Relaxed structures: Rh(001) on KTaO3(110) (cubic perovskite structure)

The metal film is strained to fit the substrate, and the learned potential PET-MAD placed it. DFT then relaxed the substrate's upper half and the film's two nearest planes, with the rest of the film rigid.

The substrate's slab alone (6 K, 18 O and 6 Ta atoms), relaxed in r2SCAN+rVV10:
30
Lattice="-5.6299 0 0 0 -7.9619 0 0 0 26.6997" pbc="T T F"
O -1.664 -5.971 5.5
O -1.664 -1.99 5.5
K -0.127 -3.981 6.348
K -0.127 0 6.348
O -3.111 -3.981 6.815
O -3.111 0 6.815
Ta -2.76 -5.972 6.911
Ta -2.76 -1.991 6.911
O -4.484 -5.971 8.116
O -4.484 -1.99 8.116
O -1.571 -5.971 8.311
O -1.571 -1.99 8.311
Ta 0 -5.971 9.638
K -2.815 -3.981 9.638
O 0 -3.981 9.638
Ta 0 -1.991 9.638
K -2.815 0 9.638
O 0 0 9.638
O -1.574 -5.971 10.961
O -1.574 -1.99 10.961
O -4.489 -5.971 11.164
O -4.489 -1.991 11.164
Ta -2.761 -5.971 12.362
Ta -2.761 -1.99 12.362
O -3.111 -3.981 12.457
O -3.111 0 12.457
K -0.128 -3.981 12.93
K -0.128 0.001 12.93
O -1.669 -5.971 13.775
O -1.669 -1.99 13.775

The strained film alone (24 Rh atoms), relaxed in r2SCAN+rVV10:
24
Lattice="-5.6299 0 0 0 -7.9619 0 0 0 26.6997" pbc="T T F"
Rh -5.278 -7.079 16.079
Rh -2.463 -7.079 16.079
Rh -5.278 -4.425 16.079
Rh -2.463 -4.425 16.079
Rh -5.278 -1.771 16.079
Rh -2.463 -1.771 16.079
Rh -3.876 -5.751 17.856
Rh -1.06 -5.751 17.856
Rh -3.876 -3.097 17.856
Rh -1.06 -3.097 17.856
Rh -3.876 -0.443 17.856
Rh -1.06 -0.443 17.856
Rh -5.283 -7.078 19.708
Rh -2.468 -7.078 19.708
Rh -5.283 -4.424 19.708
Rh -2.468 -4.424 19.708
Rh -5.283 -1.77 19.708
Rh -2.468 -1.77 19.708
Rh -3.876 -5.751 21.602
Rh -1.061 -5.751 21.602
Rh -3.876 -3.097 21.602
Rh -1.061 -3.097 21.602
Rh -3.876 -0.443 21.602
Rh -1.061 -0.443 21.602
